Relaxed structures: Cc Cu2SiSe3(010) on P-4m2 CdZnTe2(100) [zincblende (110)]

2 cells of Cu2SiSe3(010) on 3 of CdZnTe2(100), with [101] along [011]; the film is strained by +1.5% and −0.6% in the plane and −0.4% along its normal. The learned potential PET-MAD placed the film on the substrate, for up to three pairs of terminations. DFT then relaxed up to 6 Å on each side of the interface, with the rest of the substrate held and the rest of the film rigid, and the same atoms of each slab alone.

The interface (15 Cd, 32 Cu, 48 Se, 16 Si, 30 Te and 15 Zn atoms), relaxed in r2SCAN+rVV10:
156
Lattice="4.4305 6.3806 0 -8.861 6.3806 0 0 0 57.6" pbc="T T F"
Te -0.002 1.645 6.71
Te -4.432 8.025 6.71
Te -0.002 8.025 6.71
Zn -2.219 2.778 7.499
Zn -6.649 9.159 7.499
Zn -2.218 9.159 7.499
Cd 0.002 0.088 9.054
Cd -4.429 6.468 9.054
Cd 0.001 6.468 9.054
Te -2.216 4.718 9.223
Te 2.215 4.718 9.223
Te -2.216 11.098 9.223
Te 0 1.727 11.378
Zn -2.215 3.19 11.378
Zn 2.215 3.19 11.378
Te -4.431 8.108 11.378
Te 0 8.108 11.378
Zn -2.215 9.571 11.378
Cd 0 0 13.594
Te -2.215 4.653 13.594
Te 2.215 4.653 13.594
Cd -4.43 6.381 13.594
Cd 0 6.381 13.594
Te -2.215 11.034 13.594
Te 0 1.727 15.809
Zn -2.215 3.19 15.809
Zn 2.215 3.19 15.809
Te -4.431 8.108 15.809
Te 0 8.108 15.809
Zn -2.215 9.571 15.809
Cd 0 0 18.024
Te -2.215 4.653 18.024
Te 2.215 4.653 18.024
Cd -4.43 6.381 18.024
Cd 0 6.381 18.024
Te -2.215 11.034 18.024
Te 0 1.727 20.239
Zn -2.215 3.19 20.239
Zn 2.215 3.19 20.239
Te -4.431 8.108 20.239
Te 0 8.108 20.239
Zn -2.215 9.571 20.239
Te 2.209 4.779 22.279
Cd -4.441 6.362 22.45
Te -2.209 4.676 22.479
Cd -8.826 6.401 22.473
Te -2.233 10.996 22.489
Cd -0.04 6.492 22.552
Zn -6.424 9.647 24.376
Te 0.122 1.928 24.524
Zn -2.18 3.191 24.693
Zn -2.364 9.53 24.708
Te -4.434 7.917 24.786
Te -0.039 8.195 24.831
Te 2.548 4.697 26.46
Cd 0.161 5.971 26.526
Cd -0.204 0.48 26.816
Te -2.562 11.248 26.797
Te -2.122 4.488 27.091
Cd -4.48 6.209 27.164
Se -2.831 7.763 28.912
Se -1.141 1.197 29.198
Si -2.763 10.08 29.204
Se 1.097 4.041 29.343
Si -1.063 3.499 29.434
Se -5.029 4.219 29.55
Cu 1.387 6.305 29.819
Cu -4.672 6.596 29.881
Se -4.209 10.747 30.871
Cu -2.287 6.764 31.045
Cu 0.123 0.351 31.081
Cu 2.424 3.514 31.267
Se -2.064 4.387 31.254
Se -6.437 7.496 31.255
Se 0.061 7.46 31.381
Cu -4.202 3.421 31.587
Cu -3.38 9.931 32.995
Se -0.958 1.087 33.112
Si -5.359 6.86 33.143
Se -3.208 7.533 33.135
Cu -0.987 3.464 33.175
Se 1.26 4.407 33.193
Si 1.297 6.83 33.161
Se -5.504 4.449 33.283
Se -6.538 7.627 35.047
Se 0.108 7.627 35.047
Cu 0.058 0.319 35.137
Si -4.246 3.661 35.112
Si 2.4 3.661 35.112
Se -2.093 4.306 35.113
Cu -2.157 6.7 35.137
Se -4.308 10.687 35.113
Se -5.386 4.328 36.946
Se 1.26 4.328 36.946
Cu -5.417 6.71 36.979
Cu 1.228 6.71 36.979
Se -0.955 1.138 37.129
Cu -0.986 3.523 37.093
Se -3.171 7.518 37.129
Cu -3.201 9.903 37.093
Cu -4.371 3.508 38.936
Cu 2.275 3.508 38.936
Si 0.187 0.471 38.962
Se -2.109 4.437 39.025
Si -2.028 6.852 38.962
Se -6.521 7.497 38.959
Se 0.125 7.497 38.959
Se -4.324 10.818 39.025
Se -1 1.246 40.864
Si -0.923 3.661 40.929
Se -5.416 4.306 40.93
Se 1.23 4.306 40.93
Se -3.215 7.627 40.864
Si -3.138 10.041 40.929
Cu -5.48 6.7 40.954
Cu 1.166 6.7 40.954
Cu 0.121 0.33 42.796
Se -2.063 4.328 42.763
Cu -2.094 6.71 42.796
Se -4.278 10.708 42.763
Cu -4.309 3.523 42.91
Cu 2.337 3.523 42.91
Se -6.493 7.518 42.946
Se 0.152 7.518 42.946
Se -0.982 1.116 44.776
Cu -1.048 3.508 44.753
Se -5.432 4.437 44.843
Se 1.214 4.437 44.843
Si -5.351 6.852 44.779
Si 1.295 6.852 44.779
Se -3.198 7.497 44.776
Cu -3.264 9.888 44.753
Se -2.101 4.299 46.733
Se -6.534 7.633 46.682
Se 0.111 7.633 46.682
Se -4.316 10.68 46.733
Cu 0.042 0.312 46.793
Si -4.269 3.671 46.758
Si 2.377 3.671 46.758
Cu -2.173 6.693 46.793
Se -5.416 4.334 48.568
Se 1.23 4.334 48.568
Cu -5.443 6.764 48.691
Cu 1.203 6.764 48.691
Se -0.936 1.186 48.79
Cu -1.119 3.64 48.829
Se -3.152 7.567 48.79
Cu -3.334 10.02 48.829
Cu -3.802 3.264 49.921
Cu -6.018 9.645 49.921
Si -8.329 6.477 50.072
Si -1.683 6.477 50.072
Se -6.466 7.457 50.765
Se 0.18 7.457 50.765
Se -2.005 4.447 50.91
Se -4.221 10.828 50.91

The strained slab of Cc Cu2SiSe3(010) alone (32 Cu, 48 Se and 16 Si atoms), relaxed in r2SCAN+rVV10:
96
Lattice="4.4305 6.3806 0 -8.861 6.3806 0 0 0 35.84" pbc="T T F"
Se -0.863 1.262 6.97
Se -3.082 7.64 6.968
Se -5.357 4.299 7.082
Se 1.291 4.304 7.08
Si -0.546 3.296 7.841
Si -2.765 9.672 7.84
Cu -4.908 6.479 7.899
Cu 1.741 6.483 7.899
Cu 0.004 0.429 9.039
Cu -2.211 6.816 9.038
Cu -4.356 3.54 9.133
Cu 2.285 3.537 9.131
Se -2.072 4.38 9.078
Se -4.29 10.757 9.079
Se -6.521 7.51 9.287
Se 0.126 7.513 9.287
Se -0.982 1.125 11.125
Cu -1.048 3.518 11.066
Si -5.368 6.877 11.112
Si 1.278 6.877 11.112
Se -3.198 7.506 11.126
Cu -3.262 9.899 11.066
Se -5.422 4.452 11.167
Se 1.223 4.452 11.167
Se -6.539 7.635 13.02
Se 0.107 7.635 13.02
Cu 0.057 0.328 13.11
Si -4.247 3.669 13.084
Si 2.399 3.669 13.084
Se -2.094 4.315 13.086
Cu -2.158 6.708 13.11
Se -4.309 10.696 13.086
Se -5.387 4.336 14.918
Se 1.259 4.336 14.918
Cu -5.418 6.719 14.952
Cu 1.227 6.719 14.952
Se -0.957 1.146 15.101
Cu -0.987 3.531 15.066
Se -3.172 7.527 15.101
Cu -3.202 9.912 15.066
Si 0.186 0.48 16.935
Cu -4.372 3.516 16.909
Cu 2.273 3.516 16.909
Si -2.029 6.861 16.935
Se -6.522 7.505 16.932
Se 0.124 7.505 16.932
Se -2.11 4.446 16.998
Se -4.325 10.827 16.998
Se -1.001 1.255 18.837
Se -3.216 7.635 18.837
Si -0.924 3.669 18.901
Se -5.417 4.315 18.903
Se 1.229 4.315 18.903
Cu -5.481 6.708 18.927
Cu 1.165 6.708 18.927
Si -3.139 10.05 18.901
Se -2.064 4.336 20.736
Se -4.279 10.717 20.736
Cu 0.12 0.338 20.769
Cu -2.096 6.719 20.769
Cu -4.31 3.531 20.883
Cu 2.336 3.531 20.883
Se -6.495 7.527 20.919
Se 0.151 7.527 20.919
Se -0.984 1.125 22.749
Cu -1.049 3.516 22.726
Se -3.199 7.505 22.749
Cu -3.265 9.897 22.726
Se -5.433 4.446 22.815
Se 1.213 4.446 22.815
Si -5.352 6.861 22.752
Si 1.294 6.861 22.752
Si -4.27 3.679 24.731
Si 2.376 3.679 24.731
Se -2.102 4.308 24.706
Se -6.536 7.642 24.655
Se 0.11 7.642 24.655
Se -4.317 10.688 24.706
Cu 0.041 0.321 24.765
Cu -2.174 6.701 24.765
Se -5.417 4.343 26.541
Se 1.229 4.343 26.541
Cu -5.444 6.773 26.664
Cu 1.202 6.773 26.664
Se -0.938 1.195 26.763
Cu -1.12 3.648 26.802
Se -3.153 7.576 26.763
Cu -3.335 10.029 26.802
Cu -3.804 3.273 27.894
Cu -6.019 9.654 27.894
Si -8.331 6.486 28.044
Si -1.685 6.486 28.044
Se -6.467 7.466 28.738
Se 0.179 7.466 28.738
Se -2.007 4.456 28.883
Se -4.222 10.837 28.883

The interface (15 Cd, 32 Cu, 48 Se, 16 Si, 30 Te and 15 Zn atoms), relaxed in r2SCAN+rVV10:
156
Lattice="4.4305 6.3806 0 -8.861 6.3806 0 0 0 57.6" pbc="T T F"
Te -2.219 4.465 6.801
Te 2.211 4.465 6.801
Te -2.219 10.846 6.801
Cd -4.434 5.92 7.52
Cd -0.004 5.92 7.52
Cd -4.434 12.3 7.52
Zn -2.218 3.23 9.107
Zn 2.213 3.23 9.107
Zn -2.218 9.61 9.107
Te -0.003 1.747 9.166
Te -4.434 8.128 9.166
Te -0.003 8.128 9.166
Cd 0 0 11.37
Te -2.215 4.653 11.37
Te 2.215 4.653 11.37
Cd -4.43 6.381 11.37
Cd 0 6.381 11.37
Te -2.215 11.034 11.37
Te 0 1.727 13.585
Zn -2.215 3.19 13.585
Zn 2.215 3.19 13.585
Te -4.431 8.108 13.585
Te 0 8.108 13.585
Zn -2.215 9.571 13.585
Cd 0 0 15.801
Te -2.215 4.653 15.801
Te 2.215 4.653 15.801
Cd -4.43 6.381 15.801
Cd 0 6.381 15.801
Te -2.215 11.034 15.801
Te 0 1.727 18.016
Zn -2.215 3.19 18.016
Zn 2.215 3.19 18.016
Te -4.431 8.108 18.016
Te 0 8.108 18.016
Zn -2.215 9.571 18.016
Cd 0 0 20.231
Te -2.215 4.653 20.231
Te 2.215 4.653 20.231
Cd -4.43 6.381 20.231
Cd 0 6.381 20.231
Te -2.215 11.034 20.231
Te -4.415 8.171 22.339
Zn -2.184 9.555 22.412
Te 0.014 1.722 22.476
Zn -2.206 3.174 22.476
Zn 2.204 3.233 22.456
Te -0.005 8.053 22.51
Cd -4.137 6.317 24.416
Te -6.518 4.846 24.452
Te 2.153 4.785 24.637
Cd -8.824 6.375 24.701
Cd -0.201 6.388 24.802
Te -2.156 4.38 24.86
Zn -6.473 9.147 26.243
Te -4.17 8.139 26.458
Zn -2.417 9.983 26.689
Te -0.331 8.305 26.943
Te 0.299 1.477 27.13
Zn -2.143 2.849 27.274
Se -0.523 4.585 28.78
Se -3.14 10.772 28.969
Si -0.432 6.895 29.18
Se -5.282 7.175 29.347
Si -7.439 6.68 29.368
Se 1.795 7.32 29.402
Cu -2.308 3.332 29.729
Cu -4.973 9.473 29.751
Cu 0.113 3.567 30.887
Se -1.797 7.562 30.885
Cu -1.972 9.939 30.915
Se 0.362 1.185 31.157
Se -4.034 4.225 31.167
Se 2.487 4.23 31.264
Cu -3.973 6.606 31.27
Cu 2.663 6.577 31.452
Cu -0.935 6.672 32.948
Se -0.784 4.279 33.028
Se -2.975 10.625 33.01
Si -2.941 3.614 33.053
Cu -7.442 6.623 33.076
Se -5.193 7.557 33.118
Si -5.152 9.987 33.059
Se 1.363 7.58 33.177
Se 0.327 1.073 35.024
Cu 0.263 3.466 35.047
Se -4.118 4.393 34.957
Se 2.528 4.393 34.957
Si -4.041 6.807 35.022
Si 2.605 6.807 35.022
Se -1.888 7.453 35.024
Cu -1.952 9.847 35.047
Cu -2.997 3.477 36.889
Se -5.181 7.474 36.856
Se 1.465 7.474 36.856
Cu -5.212 9.857 36.889
Se -0.75 4.284 37.039
Cu -7.427 6.669 37.004
Cu -0.781 6.669 37.004
Se -2.966 10.665 37.039
Cu -4.166 6.654 38.847
Cu 2.479 6.654 38.847
Se 0.311 1.203 38.936
Si 0.392 3.618 38.872
Se -4.1 4.263 38.87
Se 2.545 4.263 38.87
Se -1.904 7.584 38.936
Si -1.823 9.999 38.872
Se -0.795 4.393 40.774
Si -7.364 6.807 40.839
Si -0.718 6.807 40.839
Se -5.211 7.453 40.841
Se 1.435 7.453 40.841
Se -3.01 10.773 40.774
Cu -3.06 3.466 40.864
Cu -5.275 9.847 40.864
Se 0.357 1.094 42.673
Cu 0.326 3.477 42.707
Se -1.858 7.474 42.673
Cu -1.89 9.857 42.707
Cu -4.104 6.669 42.821
Cu 2.542 6.669 42.821
Se -4.073 4.284 42.856
Se 2.572 4.284 42.856
Si -2.931 3.618 44.69
Se -0.777 4.263 44.687
Cu -7.489 6.654 44.664
Cu -0.843 6.654 44.664
Si -5.146 9.999 44.69
Se -2.993 10.643 44.687
Se -5.227 7.584 44.753
Se 1.419 7.584 44.753
Se 0.319 1.065 46.643
Se -4.114 4.399 46.593
Se 2.531 4.399 46.593
Se -1.896 7.446 46.643
Cu 0.247 3.459 46.703
Si -4.064 6.817 46.669
Si 2.582 6.817 46.669
Cu -1.968 9.839 46.703
Se -5.211 7.481 48.479
Se 1.435 7.481 48.479
Cu -3.022 3.53 48.602
Cu -5.238 9.911 48.602
Se -0.732 4.333 48.701
Cu -7.56 6.787 48.739
Cu -0.914 6.787 48.739
Se -2.947 10.714 48.701
Cu -3.597 6.411 49.832
Cu 3.048 6.411 49.832
Si 0.737 3.243 49.982
Si -1.479 9.624 49.982
Se -4.046 4.223 50.676
Se 2.6 4.223 50.676
Se 0.415 1.214 50.821
Se -1.801 7.594 50.821
